Relaxed structures: Ca2LaCP

In Ca2LaCP, every C atom was replaced by Si or Ge. Each began in the structure of Ca2LaCP, and the atoms and the lattice relaxed within its symmetry.

Ca2LaCP (P4mm), relaxed in PBEsol (Quantum ESPRESSO):
{"group": "P4mm", "cell": {"a": 4.568, "c": 5.864}, "sites": [["C", "1b", 0.5, 0.5, 0.5846], ["Ca", "2c", 0, 0.5, 0.4488], ["La", "1b", 0.5, 0.5, 0.9672], ["P", "1a", 0, 0, 0.1157]]}

Ca2LaCP (P4mm), relaxed in PBEsol+D3(BJ) (GPAW):
{"group": "P4mm", "cell": {"a": 4.55, "c": 5.656}, "sites": [["C", "1b", 0.5, 0.5, 0.5798], ["Ca", "2c", 0, 0.5, 0.4528], ["La", "1b", 0.5, 0.5, 0.9749], ["P", "1a", 0, 0, 0.1048]]}

Ca2LaCP (P4mm), relaxed in LAK (VASP):
{"group": "P4mm", "cell": {"a": 4.615, "c": 6.152}, "sites": [["C", "1b", 0.5, 0.5, 0.5938], ["Ca", "2c", 0, 0.5, 0.4418], ["La", "1b", 0.5, 0.5, 0.9562], ["P", "1a", 0, 0, 0.1315]]}

Ca2LaCP (P4mm), relaxed in WC (SIESTA):
{"group": "P4mm", "cell": {"a": 4.594, "c": 5.832}, "sites": [["C", "1b", 0.5, 0.5, 0.5805], ["Ca", "2c", 0, 0.5, 0.4505], ["La", "1b", 0.5, 0.5, 0.9696], ["P", "1a", 0, 0, 0.1141]]}

Ca2LaSiP (P4mm), unstable to distortion according to a learned potential, relaxed in PBEsol (Quantum ESPRESSO):
{"group": "P4mm", "cell": {"a": 4.753, "c": 6.962}, "sites": [["Ca", "2c", 0, 0.5, 0.4068], ["La", "1b", 0.5, 0.5, 0.9951], ["P", "1a", 0, 0, 0.146], ["Si", "1b", 0.5, 0.5, 0.6104]]}

Ca2LaSiP (P4mm), unstable to distortion according to a learned potential, relaxed in PBEsol+D3(BJ) (GPAW):
{"group": "P4mm", "cell": {"a": 4.635, "c": 6.979}, "sites": [["Ca", "2c", 0, 0.5, 0.4051], ["La", "1b", 0.5, 0.5, 0.9984], ["P", "1a", 0, 0, 0.1393], ["Si", "1b", 0.5, 0.5, 0.6172]]}

Ca2LaSiP (P4mm), unstable to distortion according to a learned potential, relaxed in LAK (VASP):
{"group": "P4mm", "cell": {"a": 4.885, "c": 7.017}, "sites": [["Ca", "2c", 0, 0.5, 0.4087], ["La", "1b", 0.5, 0.5, 0.9889], ["P", "1a", 0, 0, 0.1536], ["Si", "1b", 0.5, 0.5, 0.6054]]}

Ca2LaSiP (P4mm), unstable to distortion according to a learned potential, relaxed in WC (SIESTA):
{"group": "P4mm", "cell": {"a": 4.741, "c": 6.99}, "sites": [["Ca", "2c", 0, 0.5, 0.4065], ["La", "1b", 0.5, 0.5, 0.9961], ["P", "1a", 0, 0, 0.1439], ["Si", "1b", 0.5, 0.5, 0.6122]]}

Ca2LaGeP (P4mm), unstable to distortion according to a learned potential, relaxed in PBEsol (Quantum ESPRESSO):
{"group": "P4mm", "cell": {"a": 4.748, "c": 7.007}, "sites": [["Ca", "2c", 0, 0.5, 0.4055], ["Ge", "1b", 0.5, 0.5, 0.6118], ["La", "1b", 0.5, 0.5, 0.9961], ["P", "1a", 0, 0, 0.1463]]}

Ca2LaGeP (P4mm), unstable to distortion according to a learned potential, relaxed in PBEsol+D3(BJ) (GPAW):
{"group": "P4mm", "cell": {"a": 4.627, "c": 7.027}, "sites": [["Ca", "2c", 0, 0.5, 0.4037], ["Ge", "1b", 0.5, 0.5, 0.6188], ["La", "1b", 0.5, 0.5, 0.9996], ["P", "1a", 0, 0, 0.1394]]}

Ca2LaGeP (P4mm), unstable to distortion according to a learned potential, relaxed in LAK (VASP):
{"group": "P4mm", "cell": {"a": 4.888, "c": 7.069}, "sites": [["Ca", "2c", 0, 0.5, 0.4068], ["Ge", "1b", 0.5, 0.5, 0.6069], ["La", "1b", 0.5, 0.5, 0.9909], ["P", "1a", 0, 0, 0.1537]]}

Ca2LaGeP (P4mm), unstable to distortion according to a learned potential, relaxed in WC (SIESTA):
{"group": "P4mm", "cell": {"a": 4.736, "c": 7.04}, "sites": [["Ca", "2c", 0, 0.5, 0.4051], ["Ge", "1b", 0.5, 0.5, 0.6137], ["La", "1b", 0.5, 0.5, 0.997], ["P", "1a", 0, 0, 0.1443]]}
